Relaxed structures from a DFT study of an O vacancy holding one H in amorphous InGaZnO4

They can include metastable forms and reference structures, such as a clean host or a free molecule. Learned potentials proposed many of the starting structures, and made any amorphous part.

A periodic cell (Ga24HIn24O95Zn24, charge +1), relaxed in r2SCAN:
168
Lattice="12.9342 0 0 0 12.9342 0 0 0 12.9342" pbc="T T T"
O 1.126 1.378 0.037
O 0.551 11.278 0.131
O 12.059 3.225 0.163
O 2.014 4.37 0.214
O 11.587 8.614 0.158
In 7.817 8.708 0.282
In 10.194 11.844 0.285
O 5.365 11.268 0.375
In 10.228 4.107 0.586
O 8.275 5.243 0.841
O 8.847 2.539 0.917
Zn 3.855 3.755 0.873
O 10.955 6.074 0.871
O 1.016 6.945 0.88
O 2.739 9.567 1.043
Zn 7.137 3.618 1.096
Zn 7.104 11.446 1.19
O 10.997 0.353 1.474
Zn 2.217 1.298 1.612
Zn 12.172 1.928 1.596
O 4.659 7.529 1.591
Ga 1.613 10.943 1.612
In 4.695 9.831 1.746
O 9.136 8.069 1.848
Ga 10.816 8.894 1.803
O 2.78 12.374 1.827
Zn 12.511 6.312 1.996
In 2.546 7.649 1.978
O 6.756 9.543 1.976
Ga 8.835 6.278 2.237
O 7.989 12.728 2.171
O 10.45 10.637 2.267
O 5.697 3.942 2.363
O 3.098 2.802 2.532
In 9.395 1.348 2.662
O 10.769 3.001 2.678
O 0.474 0.974 2.773
In 5.291 5.917 2.919
Zn 11.986 12.268 2.886
O 11.9 8.012 3.025
O 0.416 10.877 3.019
O 5.252 0.533 3.053
O 3.123 5.894 3.158
Zn 4.95 2.442 3.325
O 0.035 4.951 3.271
O 7.269 6.574 3.308
Ga 3.764 12.437 3.365
In 1.913 4.161 3.58
Zn 7.391 8.644 3.572
O 9.825 5.779 3.723
O 2.328 8.811 3.661
O 4.28 10.69 3.685
Ga 6.911 12.908 3.743
O 10.431 12.905 4.135
O 7.816 1.53 4.152
In 11.287 4.226 4.266
In 0.388 9.198 4.32
In 9.572 10.95 4.305
O 7.459 11.244 4.435
Ga 1.001 1.054 4.502
O 2.781 0.376 4.705
In 10.664 7.543 4.702
O 9.029 8.88 4.685
O 1.008 2.823 4.958
Zn 7.662 5.59 5.031
Zn 2.525 6.673 4.954
Ga 3.33 9.655 5.059
O 5.481 5.91 5.15
O 0.702 7.201 5.154
O 6.28 8.843 5.197
O 5.098 2.732 5.307
O 11.603 9.357 5.471
O 12.838 0.105 5.627
O 2.835 4.73 5.649
O 5.958 12.844 5.748
O 3.575 7.975 5.827
Ga 6.228 10.774 5.795
O 11.009 2.902 5.869
O 8.017 3.912 5.892
Ga 4.647 4.447 5.945
O 11.121 5.919 6.002
O 1.641 10.109 6.021
In 10.828 0.654 6.147
In 7.091 1.97 6.051
Ga 5.309 7.595 6.131
In 4.161 0.855 6.276
O 4.43 10.553 6.332
O 10.043 11.431 6.424
Zn 8.176 8.587 6.533
Zn 1.013 11.93 6.632
O 7.93 6.627 6.692
Ga 9.533 3.452 6.831
In 1.57 3.363 6.869
In 0.021 6.406 6.862
O 8.979 1.638 7.063
Ga 11.042 9.93 7.161
O 7.262 10.171 7.298
Zn 9.777 6.35 7.42
O 10.067 8.294 7.525
O 2.754 12.497 7.476
O 3.329 2.381 7.57
O 5.372 4.583 7.647
Ga 1.174 9.445 7.752
Zn 8.672 11.394 7.806
O 5.884 1.615 7.914
O 0.776 4.89 7.948
O 12.683 10.737 7.919
O 0.692 1.807 7.965
O 5.421 7.628 7.961
Ga 3.719 10.986 7.987
O 0.325 7.929 8.182
O 9.697 4.624 8.284
O 11.023 0.546 8.475
Ga 4.852 3.039 8.48
In 6.794 6.1 8.489
Zn 2.2 0.956 8.758
O 2.643 9.736 8.801
O 10.112 10.443 8.949
Zn 6.063 0.067 9.034
Zn 9.175 1.226 8.999
O 5.2 11.28 8.976
In 6.157 9.284 9.117
O 7.993 12.642 9.061
Ga 12.349 1.659 9.25
O 7.742 7.896 9.258
In 11.627 11.714 9.636
O 11.791 3.29 9.845
Zn 0.448 4.465 9.787
In 9.613 8.537 9.771
Ga 10.07 4.015 10.036
Zn 0.142 7.558 10.067
O 0.112 0.18 10.232
O 4.525 3.283 10.223
O 8.994 2.577 10.277
O 7.077 5.154 10.271
H 7.573 10.134 10.298
O 3.03 0.717 10.413
O 11.215 7.391 10.392
O 1.5 3.085 10.729
O 4.963 9.442 10.916
O 0.682 5.951 10.955
O 0.777 9.157 10.972
In 2.849 9.176 11.002
In 7.971 11.729 10.99
Ga 3.179 2.405 11.103
O 5.989 12.694 11.119
Zn 5.896 4.124 11.343
O 9.939 5.096 11.516
O 11.221 10.936 11.546
O 3.002 11.205 11.524
Ga 4.831 11.241 11.514
Zn 8.007 6.089 11.686
In 1.562 12.693 11.719
O 9.257 0.145 11.783
O 9.118 7.795 11.826
Zn 8.506 1.901 12.024
O 3.204 7.24 11.96
Ga 10.769 6.947 12.153
Ga 12.591 9.879 12.218
Zn 5.471 1.173 12.318
O 6.549 7.364 12.334
O 6.682 2.631 12.356
Ga 0.791 3.134 12.442
Ga 1.777 6.048 12.385
Ga 4.876 6.852 12.709
O 3.85 2.034 12.796
O 4.923 5.032 12.812
O 8.417 10.678 12.833

A periodic cell (Ga24HIn24O95Zn24, charge +1), relaxed in HSE06:
168
Lattice="12.9342 0 0 0 12.9342 0 0 0 12.9342" pbc="T T T"
O 1.138 1.381 0.026
O 0.571 11.27 0.133
O 12.048 3.208 0.16
O 1.994 4.384 0.189
O 11.578 8.64 0.164
In 7.829 8.702 0.292
In 10.191 11.841 0.266
O 5.376 11.247 0.402
In 10.23 4.119 0.556
O 10.996 6.061 0.827
O 8.862 2.551 0.911
Zn 3.82 3.76 0.85
O 8.297 5.243 0.857
O 1.043 6.941 0.889
Zn 7.146 3.626 1.091
O 2.756 9.568 1.081
Zn 7.127 11.418 1.217
O 10.974 0.328 1.478
Zn 2.186 1.296 1.626
Zn 12.137 1.916 1.597
O 4.657 7.517 1.605
Ga 1.616 10.937 1.624
O 9.144 8.048 1.842
Ga 10.812 8.896 1.813
In 4.706 9.82 1.762
O 2.763 12.379 1.846
Zn 12.52 6.306 1.99
In 2.555 7.648 1.989
O 6.761 9.52 1.986
O 7.959 12.744 2.189
Ga 8.825 6.269 2.261
O 10.427 10.629 2.286
O 5.707 3.952 2.368
O 3.08 2.817 2.526
In 9.378 1.342 2.656
O 10.753 2.976 2.685
O 0.454 0.975 2.782
In 5.29 5.908 2.922
Zn 11.976 12.255 2.888
O 11.899 8.011 3.026
O 0.406 10.852 3.018
O 5.238 0.542 3.079
O 3.13 5.887 3.16
Zn 4.933 2.457 3.32
O 0.032 4.927 3.265
O 7.268 6.556 3.331
Ga 3.761 12.436 3.367
In 1.912 4.168 3.59
Zn 7.401 8.626 3.586
O 9.864 5.783 3.705
O 2.32 8.799 3.668
O 4.263 10.686 3.674
Ga 6.896 12.924 3.761
O 10.419 12.898 4.143
O 7.82 1.53 4.167
In 11.28 4.214 4.241
In 0.389 9.175 4.32
In 9.541 10.966 4.302
O 7.445 11.257 4.445
Ga 0.998 1.06 4.503
O 2.778 0.379 4.701
In 10.671 7.538 4.694
O 9.053 8.887 4.684
O 1.04 2.82 4.965
Zn 2.542 6.668 4.961
Zn 7.61 5.58 5.076
O 0.718 7.175 5.144
Ga 3.324 9.654 5.05
O 5.472 5.913 5.157
O 6.304 8.838 5.215
O 5.104 2.741 5.308
O 11.648 9.28 5.521
O 12.836 0.121 5.635
O 2.839 4.725 5.649
O 11.002 2.907 5.843
O 3.589 7.981 5.814
Ga 6.232 10.773 5.808
O 5.951 12.856 5.76
O 8.018 3.903 5.906
Ga 4.642 4.446 5.952
O 11.119 5.944 6.009
O 1.643 10.104 6.019
In 10.827 0.653 6.135
In 7.096 1.973 6.056
Ga 5.312 7.604 6.138
In 4.159 0.867 6.25
O 4.433 10.549 6.31
O 10.054 11.405 6.415
Zn 8.183 8.586 6.534
Zn 1.006 11.921 6.62
O 7.908 6.624 6.724
Ga 9.543 3.446 6.826
In 0.02 6.412 6.849
In 1.579 3.361 6.871
O 8.997 1.631 7.05
Ga 11.043 9.912 7.164
O 7.273 10.177 7.298
Zn 9.768 6.342 7.414
O 10.044 8.296 7.549
O 2.761 12.497 7.453
O 3.343 2.377 7.55
O 5.359 4.593 7.651
Ga 1.173 9.443 7.745
Zn 8.693 11.379 7.822
O 5.907 1.629 7.915
O 0.771 4.889 7.917
O 12.685 10.729 7.92
O 0.708 1.823 7.978
O 5.415 7.651 7.965
Ga 3.719 10.987 7.96
O 0.343 7.919 8.171
O 9.72 4.61 8.276
O 11.039 0.544 8.471
Ga 4.861 3.037 8.47
In 6.763 6.129 8.509
Zn 2.215 0.944 8.741
O 2.641 9.749 8.788
O 5.213 11.275 8.919
Zn 6.079 0.053 9.009
Zn 9.185 1.218 8.989
O 10.134 10.436 8.959
In 6.153 9.306 9.114
O 8.005 12.634 9.072
Ga 12.361 1.658 9.251
O 7.722 7.92 9.279
In 11.637 11.714 9.625
O 11.804 3.289 9.84
Zn 0.468 4.47 9.766
In 9.6 8.541 9.767
Ga 10.086 4.008 10.027
Zn 0.134 7.57 10.061
O 0.11 0.172 10.23
O 4.515 3.266 10.208
O 9.021 2.567 10.271
O 7.04 5.181 10.271
H 7.596 10.14 10.306
O 3.005 0.716 10.414
O 11.208 7.422 10.402
O 1.491 3.088 10.731
O 0.71 5.966 10.927
O 4.955 9.47 10.896
O 0.786 9.157 10.981
In 2.851 9.191 10.981
In 7.942 11.733 11.002
Ga 3.162 2.403 11.091
O 5.969 12.678 11.123
Zn 5.864 4.131 11.336
O 9.925 5.097 11.497
O 11.249 10.968 11.548
O 2.997 11.207 11.537
Ga 4.821 11.237 11.561
Zn 8.002 6.105 11.671
In 1.554 12.693 11.718
O 9.214 0.132 11.809
O 9.113 7.802 11.824
Zn 8.513 1.913 12.019
O 3.211 7.263 11.955
Ga 10.764 6.968 12.152
Ga 12.598 9.888 12.219
Zn 5.478 1.201 12.287
O 6.689 2.65 12.346
Ga 0.78 3.134 12.439
Ga 1.779 6.067 12.37
O 6.546 7.377 12.363
Ga 4.873 6.859 12.716
O 3.854 2.051 12.77
O 4.906 5.044 12.811
O 8.421 10.668 12.84

A periodic cell (Ga24HIn24O95Zn24, net moment 1 μB), relaxed in r2SCAN:
168
Lattice="12.9342 0 0 0 12.9342 0 0 0 12.9342" pbc="T T T"
O 1.127 1.334 0.018
O 0.385 11.209 0.09
O 12.072 3.232 0.232
O 2.04 4.314 0.248
In 10.318 11.737 0.199
O 11.678 8.398 0.257
In 7.793 8.906 0.347
O 5.377 11.22 0.301
In 10.205 4.053 0.694
Zn 3.891 3.714 0.869
O 8.23 5.28 0.866
O 1.02 6.856 0.932
O 8.784 2.542 1.014
O 10.874 6.019 1.009
Zn 7.067 3.7 1.107
O 2.697 9.556 1.084
Zn 6.987 11.837 1.152
O 10.954 0.34 1.402
Ga 1.567 10.955 1.543
Zn 2.239 1.286 1.575
Zn 12.15 1.908 1.633
O 4.63 7.557 1.652
In 4.686 9.842 1.717
Ga 10.8 8.822 1.824
O 2.772 12.355 1.78
O 9.081 8.111 1.889
In 2.519 7.641 2.007
O 6.744 9.663 2.03
Zn 12.489 6.298 2.058
O 10.473 10.609 2.114
Ga 8.816 6.317 2.259
O 5.634 3.954 2.395
O 3.094 2.765 2.543
O 8.11 12.489 2.477
In 9.352 1.284 2.69
O 10.745 2.966 2.735
O 0.463 0.944 2.763
Zn 11.961 12.269 2.859
O 5.283 0.457 3.04
In 5.24 5.926 2.999
O 0.41 10.898 2.97
O 11.837 7.971 3.101
O 3.073 5.908 3.231
Zn 4.952 2.389 3.318
O 7.217 6.606 3.318
Ga 3.746 12.404 3.34
O 0.027 4.957 3.355
In 1.913 4.14 3.59
Zn 7.353 8.674 3.574
O 2.207 8.69 3.736
O 4.17 10.632 3.654
O 9.726 5.803 3.794
Ga 6.896 12.841 3.924
O 10.464 12.897 4.12
O 7.753 1.53 4.201
In 11.246 4.227 4.317
In 0.294 9.275 4.318
In 9.593 10.937 4.317
Ga 0.99 1.019 4.498
O 7.463 11.181 4.614
O 2.783 0.378 4.658
O 8.985 8.837 4.712
In 10.681 7.555 4.872
O 1.021 2.786 4.957
Zn 7.788 5.655 5.009
Zn 2.272 6.721 5.015
Ga 3.245 9.611 5.056
O 5.457 5.917 5.199
O 6.217 8.797 5.233
O 11.423 9.779 5.2
O 5.048 2.775 5.3
O 0.447 7.33 5.322
O 12.836 0.109 5.654
O 2.746 4.773 5.697
O 5.88 12.815 5.751
O 10.994 2.836 5.906
O 8.057 3.993 5.913
O 3.468 7.936 5.883
Ga 6.157 10.764 5.872
Ga 4.564 4.486 5.973
O 11.032 5.682 6.012
O 1.598 10.094 6.023
In 7.062 2.106 6.067
In 10.808 0.653 6.163
In 4.112 0.905 6.248
Ga 5.201 7.568 6.164
O 4.359 10.506 6.293
Zn 7.981 8.582 6.409
O 9.973 11.534 6.465
O 8.012 6.67 6.747
Zn 0.93 11.891 6.696
In 1.44 3.399 6.877
Ga 9.562 3.502 6.872
In 12.684 6.494 7.037
O 8.896 1.728 7.116
O 10.745 8.071 7.144
Ga 11.072 10.007 7.075
O 7.253 10.14 7.321
O 2.731 12.523 7.441
Zn 9.797 6.38 7.537
O 3.243 2.43 7.554
O 5.344 4.613 7.666
O 5.793 1.659 7.848
Ga 1.155 9.399 7.772
Zn 8.618 11.412 7.819
O 12.675 10.666 7.881
Ga 3.678 10.995 7.94
O 0.62 1.813 8.011
O 0.579 4.872 7.968
O 5.484 7.651 7.983
O 0.66 7.775 8.331
O 9.655 4.626 8.392
O 10.931 0.555 8.457
Ga 4.77 3.075 8.472
In 6.864 6.167 8.525
Zn 2.175 0.994 8.712
O 2.611 9.8 8.815
O 10.073 10.316 8.811
O 5.241 11.242 8.789
Zn 5.946 0.089 8.931
Zn 9.1 1.259 9.004
O 7.894 12.672 9.05
In 6.212 9.326 9.131
Ga 12.273 1.593 9.282
O 7.909 8.045 9.256
Zn 0.439 4.387 9.811
O 11.757 3.228 9.924
In 11.203 11.79 9.859
Ga 10.056 3.971 10.134
Zn 0.114 7.429 10.128
In 9.674 8.729 10.143
O 4.472 3.257 10.226
O 12.829 0.094 10.306
O 7.043 5.301 10.342
O 2.894 0.654 10.391
O 9.008 2.496 10.418
O 11.166 7.315 10.439
H 7.612 10.247 10.703
O 1.525 3.048 10.762
O 4.939 9.516 10.849
In 2.862 9.134 10.938
O 5.661 12.782 10.891
O 0.83 8.97 11.047
Ga 3.195 2.295 11.147
O 0.604 5.828 11.069
In 7.787 12.001 11.053
Zn 5.794 4.223 11.303
O 9.789 12.644 11.29
O 11.075 10.367 11.46
Ga 4.712 11.309 11.486
O 9.938 5.059 11.616
O 2.893 11.146 11.592
In 1.44 12.639 11.667
Zn 7.942 6.129 11.857
O 3.2 7.228 11.976
O 9.124 7.808 12
Zn 8.411 1.907 12.133
Ga 10.763 6.83 12.228
Ga 12.607 9.661 12.236
O 6.647 2.858 12.339
Zn 5.675 1.18 12.388
Ga 1.794 5.996 12.422
O 6.53 7.495 12.432
Ga 0.788 3.109 12.458
O 7.485 0.245 12.729
O 3.931 1.968 12.813
O 4.895 5.089 12.847
Ga 4.869 6.901 12.77

A periodic cell (Ga24HIn24O95Zn24, net moment 1 μB), relaxed in HSE06:
168
Lattice="12.9342 0 0 0 12.9342 0 0 0 12.9342" pbc="T T T"
O 1.128 1.351 0.034
O 12.046 3.207 0.194
O 2.015 4.334 0.204
O 11.674 8.452 0.245
O 0.489 11.207 0.153
In 7.837 8.883 0.311
O 5.371 11.195 0.343
In 10.243 11.757 0.254
In 10.197 4.071 0.591
Zn 3.854 3.719 0.846
O 8.266 5.249 0.86
O 10.914 6.018 0.918
O 1.057 6.864 0.921
O 8.83 2.516 0.962
Zn 7.104 3.656 1.069
O 2.743 9.557 1.106
Zn 7.02 11.777 1.205
O 10.925 0.314 1.453
Zn 2.202 1.281 1.608
Zn 12.106 1.899 1.617
Ga 1.59 10.917 1.626
O 4.659 7.546 1.655
In 4.728 9.812 1.741
Ga 10.811 8.84 1.818
O 2.741 12.358 1.831
O 9.114 8.061 1.865
Zn 12.502 6.286 2.009
In 2.548 7.641 1.997
O 6.799 9.63 2.02
O 10.43 10.6 2.189
Ga 8.835 6.271 2.251
O 5.673 3.938 2.368
O 3.072 2.787 2.537
O 8.142 12.411 2.589
In 9.332 1.308 2.694
O 10.724 2.952 2.712
O 0.43 0.945 2.775
In 5.279 5.892 2.934
Zn 11.966 12.26 2.893
O 5.266 0.479 3.014
O 0.383 10.841 3.031
O 11.875 7.99 3.067
O 3.125 5.872 3.174
Zn 4.937 2.417 3.312
O 0.013 4.895 3.283
O 7.259 6.551 3.331
Ga 3.756 12.409 3.342
In 1.906 4.15 3.594
Zn 7.411 8.601 3.565
O 4.22 10.65 3.642
O 9.823 5.788 3.745
O 2.266 8.751 3.685
Ga 6.822 12.913 3.969
O 7.741 1.582 4.136
In 9.367 11.074 4.146
O 10.441 12.914 4.152
In 11.244 4.208 4.256
In 0.351 9.174 4.357
Ga 0.982 1.025 4.495
O 2.774 0.38 4.654
In 10.642 7.551 4.737
O 9.044 8.946 4.673
O 7.339 11.257 4.686
O 1.045 2.784 4.963
Zn 2.499 6.674 4.96
Ga 3.281 9.634 5.028
Zn 7.625 5.618 5.088
O 5.459 5.898 5.167
O 0.675 7.145 5.151
O 6.301 8.736 5.221
O 5.029 2.802 5.285
O 12.821 0.124 5.649
O 11.656 9.209 5.614
O 2.772 4.743 5.674
O 5.912 0.148 5.757
O 3.576 7.97 5.815
O 10.984 2.911 5.871
O 8.009 3.943 5.916
Ga 6.204 10.529 5.895
Ga 4.576 4.474 5.971
O 1.641 10.091 6.012
In 7.028 2.056 6.061
O 11.074 5.938 6.054
In 10.8 0.62 6.175
In 4.081 0.933 6.226
Ga 5.281 7.543 6.163
O 4.403 10.566 6.251
O 9.999 11.424 6.401
Zn 8.277 8.581 6.566
Zn 0.909 11.893 6.691
Ga 9.521 3.455 6.844
O 7.926 6.634 6.775
In 1.494 3.346 6.877
In 12.924 6.406 6.866
O 8.924 1.661 7.041
Ga 11.039 9.989 7.203
O 7.289 10.086 7.367
O 2.73 12.51 7.426
Zn 9.782 6.338 7.505
O 3.28 2.402 7.562
O 10.054 8.304 7.623
O 5.297 4.643 7.671
Ga 1.114 9.432 7.749
Zn 8.642 11.413 7.814
O 0.694 4.857 7.94
O 12.681 10.712 7.883
Ga 3.666 10.977 7.907
O 5.874 1.726 7.951
O 0.646 1.798 8.01
O 5.41 7.659 7.984
O 0.398 7.858 8.213
O 9.663 4.579 8.339
O 10.933 0.595 8.46
Ga 4.792 3.092 8.498
In 6.775 6.182 8.552
Zn 2.187 0.955 8.723
O 2.61 9.749 8.766
O 5.224 11.232 8.757
Zn 5.94 0.082 8.933
Zn 9.061 1.264 8.967
O 10.074 10.479 8.969
In 6.133 9.326 9.147
O 7.89 12.656 9.058
Ga 12.287 1.629 9.274
O 7.709 8.002 9.392
Zn 0.463 4.409 9.797
In 9.624 8.596 9.837
O 11.768 3.273 9.879
In 11.13 11.93 10.011
Ga 10.047 3.967 10.095
Zn 0.102 7.48 10.075
O 4.415 3.308 10.228
O 7.006 5.273 10.327
O 12.809 0.167 10.357
O 2.869 0.664 10.418
O 9.019 2.491 10.387
O 11.172 7.364 10.435
O 1.496 3.041 10.759
H 7.535 10.246 10.815
In 2.839 9.159 10.937
O 4.902 9.524 10.863
O 5.644 12.756 10.903
O 0.704 5.898 10.969
O 0.811 9.009 11.031
Ga 3.173 2.308 11.145
In 7.74 11.988 11.069
Zn 5.783 4.192 11.322
O 9.68 12.752 11.381
O 9.904 5.085 11.549
Ga 4.699 11.299 11.54
O 11.163 10.607 11.643
O 2.882 11.163 11.564
In 1.429 12.649 11.702
Zn 7.954 6.16 11.775
O 9.119 7.862 11.902
O 3.218 7.256 11.976
Zn 8.439 1.818 12.105
Ga 10.739 6.922 12.201
O 6.671 2.817 12.31
Ga 12.639 9.726 12.265
Zn 5.664 1.164 12.41
Ga 1.808 6.023 12.387
Ga 0.774 3.108 12.453
O 6.549 7.478 12.46
O 7.43 0.195 12.792
O 3.926 1.986 12.798
Ga 4.88 6.904 12.758
O 4.889 5.097 12.859

A periodic cell (Ga24HIn24O95Zn24, charge -1), relaxed in r2SCAN:
168
Lattice="12.9342 0 0 0 12.9342 0 0 0 12.9342" pbc="T T T"
O 1.087 1.397 0.053
O 12.049 3.234 0.192
O 11.539 8.636 0.188
O 0.529 11.305 0.175
In 10.105 11.832 0.236
O 1.982 4.386 0.301
In 7.742 8.652 0.334
O 5.292 11.335 0.482
In 10.2 4.053 0.622
O 8.239 5.212 0.836
O 8.81 2.499 0.925
Zn 3.843 3.765 0.904
O 0.954 6.958 0.926
O 10.893 6.043 0.951
Zn 7.104 3.594 1.119
O 2.698 9.55 1.109
Zn 7.06 11.446 1.237
O 10.973 0.338 1.415
Zn 2.195 1.319 1.623
Zn 12.16 1.899 1.59
O 4.617 7.501 1.598
Ga 1.624 10.979 1.613
Ga 10.772 8.886 1.842
In 4.655 9.817 1.773
O 2.778 12.411 1.84
O 9.085 8.081 1.903
In 2.516 7.618 2.01
O 6.691 9.514 2.015
Zn 12.465 6.308 2.057
Ga 8.833 6.273 2.211
O 10.436 10.649 2.234
O 7.933 12.777 2.164
O 5.654 3.952 2.373
O 3.081 2.808 2.564
In 9.395 1.322 2.669
O 10.753 3 2.683
O 0.456 0.976 2.789
Zn 11.96 12.232 2.841
In 5.25 5.927 2.988
O 0.443 10.882 3.015
O 5.241 0.546 3.095
O 11.816 7.969 3.087
O 3.086 5.911 3.237
O 0.031 4.95 3.301
O 7.231 6.562 3.27
Zn 4.928 2.452 3.361
Ga 3.749 12.451 3.387
In 1.907 4.176 3.621
Zn 7.38 8.612 3.583
O 9.722 5.747 3.74
O 4.182 10.678 3.689
O 2.31 8.669 3.764
Ga 6.917 12.924 3.771
O 10.441 12.909 4.085
O 7.828 1.54 4.191
In 11.285 4.2 4.303
In 0.347 9.211 4.302
In 9.642 10.911 4.335
O 7.471 11.246 4.427
Ga 0.978 1.066 4.524
O 2.775 0.414 4.712
O 8.996 8.835 4.732
In 10.64 7.484 4.845
Zn 7.852 5.562 4.933
O 1.007 2.834 4.986
Zn 2.371 6.744 5.072
Ga 3.323 9.632 5.099
O 5.428 5.96 5.19
O 6.186 8.845 5.176
O 11.488 9.797 5.151
O 5.089 2.778 5.335
O 0.533 7.306 5.319
O 12.834 0.117 5.655
O 2.79 4.783 5.71
Ga 6.225 10.828 5.797
O 5.953 12.87 5.754
O 10.992 2.799 5.865
O 8.043 3.924 5.916
O 11.059 5.626 5.936
Ga 4.615 4.495 5.974
O 3.514 7.981 6
O 1.653 10.096 6.007
In 10.789 0.649 6.127
In 7.113 2.003 6.092
Ga 5.267 7.607 6.211
In 4.153 0.9 6.291
O 4.426 10.584 6.323
Zn 7.934 8.546 6.425
O 10.024 11.542 6.412
O 7.97 6.624 6.561
Zn 1.018 11.908 6.614
In 1.5 3.442 6.905
Ga 9.585 3.503 6.852
In 12.639 6.514 7.015
O 10.892 8.005 7.022
Ga 11.156 9.953 6.985
O 8.962 1.691 7.145
O 7.296 10.184 7.231
O 2.741 12.542 7.45
O 3.297 2.442 7.574
O 5.367 4.626 7.673
Zn 9.681 6.532 7.68
Ga 1.268 9.375 7.742
O 12.779 10.684 7.846
Zn 8.724 11.338 7.808
O 5.863 1.635 7.933
O 0.665 1.854 7.985
O 0.588 4.916 7.963
O 5.669 7.745 8.024
Ga 3.723 11.041 7.979
O 9.711 4.642 8.33
O 0.678 7.793 8.315
O 10.993 0.482 8.498
Ga 4.831 3.068 8.483
In 6.902 6.088 8.461
Zn 2.17 0.972 8.748
O 10.28 10.231 8.661
O 2.661 9.818 8.833
O 8.456 7.533 8.918
Zn 9.14 1.158 9.049
O 5.171 11.366 8.96
Zn 6.083 0.104 9.102
O 7.994 12.546 9.079
Ga 12.308 1.61 9.24
In 6.284 9.461 9.301
In 11.644 11.614 9.542
Zn 0.385 4.455 9.801
O 11.764 3.219 9.897
Ga 10.047 3.963 10.057
Zn 0.162 7.54 10.137
In 9.636 8.672 10.101
O 0.125 0.12 10.154
O 4.506 3.29 10.23
O 8.975 2.524 10.328
O 7.05 5.17 10.281
O 2.976 0.739 10.416
O 11.235 7.414 10.48
O 1.504 3.145 10.772
H 9.34 10.199 10.881
In 7.845 11.414 10.929
O 0.75 9.163 11.031
In 2.802 9.224 11.027
O 4.861 9.486 11.042
Ga 3.163 2.411 11.113
O 0.558 5.894 11.065
O 5.919 12.707 11.158
Zn 5.87 4.129 11.347
O 11.328 11.05 11.535
O 9.974 5.033 11.554
O 2.936 11.253 11.621
Ga 4.767 11.285 11.617
Zn 7.982 6.003 11.748
In 1.488 12.716 11.718
O 9.02 0 11.773
Zn 8.424 1.791 12.045
O 3.131 7.228 11.988
O 9.079 7.635 11.982
Ga 10.772 6.846 12.192
O 6.485 7.358 12.294
Ga 12.572 9.9 12.275
Zn 5.438 1.17 12.36
O 6.643 2.639 12.375
Ga 1.72 6.045 12.437
Ga 0.78 3.166 12.472
Ga 4.817 6.849 12.707
O 3.813 2.052 12.818
O 4.881 5.028 12.798
O 8.322 10.613 12.932
